Relaxed surfaces of TaMo5Te8 (P31)

Miller indices refer to the conventional cell with roughly a = 10.4 Å, c = 11.9 Å. A slab's termination, or an adsorbate's site, needn't be the most stable one. Unless it was free, the lattice is the bulk crystal's, which may come from another functional.

A (10-11) slab (30 Mo, 6 Ta and 48 Te atoms), relaxed in RPBE with the first 42 atoms held:
84
Lattice="10.5292 0 0 5.2646 15.1992 0 0 0 27.8013" pbc="T T F"
Te 5.24 1.933 6.239
Te 10.612 7.087 6.203
Te 5.3 12.077 6.19
Te 8.731 13.739 6.83
Te 8.716 3.525 6.909
Te 3.525 8.586 6.926
Ta 8.197 6.201 7.121
Te 2.085 3.818 7.247
Mo 13.428 11.239 7.206
Te 12.645 13.893 7.207
Mo 2.809 1.163 7.266
Te 7.318 8.86 7.318
Te 5.577 5.546 8.05
Te 0.261 0.504 8.071
Te 10.773 10.687 8.056
Ta 5.221 0.044 8.43
Mo 10.347 5.255 8.419
Mo 5.102 10.411 8.4
Mo 14.932 13.002 8.647
Mo 4.372 2.934 8.689
Mo 9.738 8.022 8.719
Ta 12.995 9.562 9.328
Mo 7.871 14.715 9.31
Mo 7.903 4.591 9.383
Mo 1.957 2.171 9.575
Mo 7.21 7.268 9.64
Mo 12.44 12.438 9.598
Te 6.734 1.953 9.809
Te 12.019 6.926 9.809
Te 6.765 12.056 9.846
Te 10.189 3.649 10.72
Te 4.916 8.751 10.671
Mo 9.448 6.337 10.79
Mo 4.217 11.449 10.82
Te 10.159 13.789 10.784
Mo 4.164 1.328 10.898
Te 3.51 3.975 11.046
Te 8.753 9.019 11.075
Te 14.06 14.086 11.075
Te 1.667 0.403 11.751
Te 6.933 5.52 11.806
Te 12.254 10.59 11.804
Te 5.399 1.634 13.545
Te 10.597 6.635 13.504
Te 5.286 11.677 13.541
Te 3.439 8.226 14.219
Ta 2.854 0.777 14.272
Te 8.797 3.097 14.292
Te 8.718 13.252 14.267
Mo 8.103 5.774 14.428
Te 7.323 8.426 14.543
Mo 13.262 10.906 14.481
Te 2.033 3.431 14.638
Te 12.573 13.583 14.595
Te 0.261 0.096 15.43
Te 5.418 5.257 15.393
Te 10.713 10.251 15.43
Mo 10.316 4.941 15.726
Ta 5.157 9.796 15.745
Mo 10.3 15.019 15.716
Mo 14.851 12.668 15.945
Mo 4.384 2.583 16.003
Mo 9.612 7.559 15.957
Ta 7.602 4.124 16.596
Mo 13.016 9.275 16.616
Mo 7.838 14.336 16.663
Mo 1.892 1.81 16.928
Mo 7.14 6.985 16.909
Mo 12.442 11.918 16.876
Te 6.673 1.487 17.245
Te 11.973 6.614 17.236
Te 6.706 11.685 17.169
Mo 4.096 0.865 18.044
Te 10.12 3.274 18.004
Mo 9.415 5.978 18.029
Te 10.139 13.403 18.043
Te 4.854 8.339 18.099
Mo 4.112 11.098 18.074
Te 3.473 3.513 18.419
Te 8.785 8.582 18.424
Te 14.022 13.703 18.366
Te 1.681 0.086 19.101
Te 7.03 5.173 19.118
Te 12.273 10.208 19.1

A (10-11) slab with C added as an adsorbate (1 C, 30 Mo, 6 Ta and 48 Te atoms), relaxed in RPBE with the first 42 atoms held:
85
Lattice="10.5292 0 0 5.2646 15.1992 0 0 0 27.8013" pbc="T T F"
Te 1.754 0.076 6.178
Te 7.097 5.154 6.179
Te 12.33 10.182 6.196
Te 3.539 3.497 6.88
Te 8.844 8.569 6.867
Te 14.076 13.687 6.924
Te 4.912 8.327 7.2
Mo 4.166 11.083 7.218
Mo 4.163 0.848 7.258
Te 10.185 3.269 7.302
Mo 9.478 5.97 7.269
Te 10.197 13.385 7.255
Te 6.734 1.461 8.095
Te 12.032 6.595 8.084
Te 6.757 11.668 8.137
Mo 1.95 1.796 8.357
Mo 7.195 6.977 8.383
Mo 12.497 11.902 8.414
Mo 7.889 14.315 8.619
Ta 7.686 4.097 8.697
Mo 13.08 9.253 8.684
Mo 4.43 2.562 9.301
Mo 9.66 7.552 9.343
Mo 14.902 12.656 9.35
Mo 10.36 4.936 9.591
Ta 5.202 9.786 9.557
Mo 10.34 14.988 9.592
Te 0.304 0.083 9.828
Te 10.777 10.231 9.845
Te 5.486 5.23 9.859
Te 2.07 3.403 10.669
Te 12.624 13.565 10.711
Mo 8.125 5.787 10.845
Te 7.372 8.437 10.751
Mo 13.316 10.893 10.8
Ta 2.88 0.754 10.995
Te 8.736 13.227 11.032
Te 8.831 3.113 11.057
Te 3.492 8.219 11.111
Te 5.413 1.602 11.778
Te 10.621 6.635 11.806
Te 5.309 11.677 11.777
Te 6.884 5.54 13.5
Te 12.243 10.613 13.502
Te 1.557 0.441 13.553
Te 3.399 3.954 14.216
Te 8.742 9.053 14.224
Mo 4.161 1.298 14.33
Te 14.061 14.095 14.252
Mo 9.412 6.355 14.45
Mo 4.207 11.461 14.443
Te 10.086 3.657 14.546
Te 4.905 8.748 14.615
Te 10.161 13.755 14.593
Te 12.015 6.924 15.419
Te 6.775 12.009 15.399
Te 6.729 1.954 15.49
Mo 1.802 2.243 15.658
Mo 7.204 7.302 15.654
Mo 12.485 12.411 15.745
Mo 7.859 4.621 15.914
Mo 7.802 14.647 15.934
Ta 12.992 9.56 15.961
C 3.571 1.191 16.281
Mo 9.747 8.024 16.546
Mo 4.39 3.047 16.614
Mo 14.972 13 16.65
Mo 10.327 5.271 16.834
Mo 5.117 10.384 16.892
Ta 5.274 0.062 16.961
Te 0.242 0.542 17.225
Te 5.551 5.637 17.269
Te 10.792 10.682 17.272
Te 2.061 3.883 18.001
Te 7.348 8.897 17.977
Mo 2.759 1.23 18.107
Mo 13.449 11.248 18.071
Te 12.754 13.921 18.144
Ta 8.184 6.223 18.153
Te 8.69 3.558 18.382
Te 3.53 8.578 18.358
Te 8.702 13.824 18.524
Te 5.226 1.995 19.1
Te 10.609 7.092 19.061
Te 5.343 12.061 19.089

A (10-11) slab with C added as an adsorbate (1 C, 30 Mo, 6 Ta and 48 Te atoms), relaxed in RPBE with the first 42 atoms held:
85
Lattice="10.5292 0 0 5.2646 15.1992 0 0 0 27.8013" pbc="T T F"
Te 5.24 1.933 6.239
Te 10.612 7.087 6.203
Te 5.3 12.077 6.19
Te 8.731 13.739 6.83
Te 8.716 3.525 6.909
Te 3.525 8.586 6.926
Ta 8.197 6.201 7.121
Te 2.085 3.818 7.247
Mo 13.428 11.239 7.206
Te 12.645 13.893 7.207
Mo 2.809 1.163 7.266
Te 7.318 8.86 7.318
Te 5.577 5.546 8.05
Te 0.261 0.504 8.071
Te 10.773 10.687 8.056
Ta 5.221 0.044 8.43
Mo 10.347 5.255 8.419
Mo 5.102 10.411 8.4
Mo 14.932 13.002 8.647
Mo 4.372 2.934 8.689
Mo 9.738 8.022 8.719
Ta 12.995 9.562 9.328
Mo 7.871 14.715 9.31
Mo 7.903 4.591 9.383
Mo 1.957 2.171 9.575
Mo 7.21 7.268 9.64
Mo 12.44 12.438 9.598
Te 6.734 1.953 9.809
Te 12.019 6.926 9.809
Te 6.765 12.056 9.846
Te 10.189 3.649 10.72
Te 4.916 8.751 10.671
Mo 9.448 6.337 10.79
Mo 4.217 11.449 10.82
Te 10.159 13.789 10.784
Mo 4.164 1.328 10.898
Te 3.51 3.975 11.046
Te 8.753 9.019 11.075
Te 14.06 14.086 11.075
Te 1.667 0.403 11.751
Te 6.933 5.52 11.806
Te 12.254 10.59 11.804
Te 10.646 6.663 13.513
Te 5.336 11.66 13.539
Te 5.42 1.592 13.554
Te 3.465 8.217 14.235
Ta 2.879 0.73 14.297
Te 8.837 3.104 14.326
Te 8.752 13.206 14.263
Mo 8.066 5.844 14.391
Te 7.434 8.53 14.539
Mo 13.319 10.912 14.481
Te 2.121 3.405 14.635
Te 12.62 13.581 14.595
Te 5.469 5.19 15.425
Te 10.767 10.299 15.409
Te 0.293 0.095 15.463
Mo 10.45 4.907 15.665
Mo 10.328 14.975 15.731
Ta 5.151 9.791 15.756
Mo 9.7 7.69 15.901
Mo 14.889 12.66 15.949
Mo 4.434 2.51 16.037
C 8.697 5.819 16.309
Mo 13.034 9.274 16.641
Ta 7.643 3.974 16.679
Mo 7.86 14.28 16.659
Mo 1.951 1.795 16.946
Mo 7.1 6.993 16.905
Mo 12.481 11.927 16.883
Te 12.003 6.624 17.225
Te 6.731 11.654 17.179
Te 6.708 1.375 17.329
Mo 4.129 0.795 18.06
Te 10.164 3.275 18.06
Mo 9.475 5.971 18.117
Te 4.83 8.321 18.128
Mo 4.14 11.079 18.085
Te 10.142 13.332 18.051
Te 8.816 8.621 18.348
Te 14.07 13.689 18.38
Te 3.548 3.434 18.482
Te 1.694 0.041 19.097
Te 12.292 10.224 19.117
Te 7.066 5.188 19.163

A (10-11) slab with O added as an adsorbate (30 Mo, 1 O, 6 Ta and 48 Te atoms), relaxed in RPBE with the first 42 atoms held:
85
Lattice="10.5292 0 0 5.2646 15.1992 0 0 0 27.8013" pbc="T T F"
Te 1.754 0.076 6.178
Te 7.097 5.154 6.179
Te 12.33 10.182 6.196
Te 3.539 3.497 6.88
Te 8.844 8.569 6.867
Te 14.076 13.687 6.924
Te 4.912 8.327 7.2
Mo 4.166 11.083 7.218
Mo 4.163 0.848 7.258
Te 10.185 3.269 7.302
Mo 9.478 5.97 7.269
Te 10.197 13.385 7.255
Te 6.734 1.461 8.095
Te 12.032 6.595 8.084
Te 6.757 11.668 8.137
Mo 1.95 1.796 8.357
Mo 7.195 6.977 8.383
Mo 12.497 11.902 8.414
Mo 7.889 14.315 8.619
Ta 7.686 4.097 8.697
Mo 13.08 9.253 8.684
Mo 4.43 2.562 9.301
Mo 9.66 7.552 9.343
Mo 14.902 12.656 9.35
Mo 10.36 4.936 9.591
Ta 5.202 9.786 9.557
Mo 10.34 14.988 9.592
Te 0.304 0.083 9.828
Te 10.777 10.231 9.845
Te 5.486 5.23 9.859
Te 2.07 3.403 10.669
Te 12.624 13.565 10.711
Mo 8.125 5.787 10.845
Te 7.372 8.437 10.751
Mo 13.316 10.893 10.8
Ta 2.88 0.754 10.995
Te 8.736 13.227 11.032
Te 8.831 3.113 11.057
Te 3.492 8.219 11.111
Te 5.413 1.602 11.778
Te 10.621 6.635 11.806
Te 5.309 11.677 11.777
Te 6.938 5.511 13.479
Te 12.282 10.638 13.532
Te 1.664 0.391 13.555
Te 3.511 4.013 14.249
Te 8.781 9.017 14.206
Te 14.053 14.063 14.24
Mo 4.157 1.354 14.386
Mo 9.465 6.342 14.422
Mo 4.262 11.447 14.502
Te 10.203 3.67 14.575
Te 10.164 13.81 14.565
Te 4.967 8.739 14.697
Te 12.034 6.951 15.385
Te 6.732 1.986 15.466
Te 6.791 12.075 15.498
Mo 1.951 2.185 15.696
Mo 7.292 7.231 15.698
Mo 12.434 12.462 15.745
Mo 7.93 4.633 15.923
Ta 13.028 9.592 16.003
Mo 7.871 14.74 16.01
Mo 4.371 2.953 16.598
Mo 9.697 7.974 16.579
Mo 14.937 13.012 16.68
Mo 10.3 5.359 16.84
Ta 5.228 0.073 16.89
Mo 5.101 10.436 16.94
Te 0.244 0.534 17.207
Te 5.607 5.583 17.217
Te 10.777 10.683 17.263
Mo 2.783 1.215 18.023
Te 2.074 3.882 17.987
Te 7.409 8.87 17.989
Mo 13.423 11.27 18.119
Te 12.651 13.932 18.115
Te 8.731 3.626 18.374
Te 3.517 8.618 18.414
Te 8.727 13.798 18.502
Ta 7.827 6.203 18.941
Te 5.204 1.974 19.065
Te 10.499 7.041 19.081
Te 5.303 12.098 19.14
O 7.222 6.12 20.569
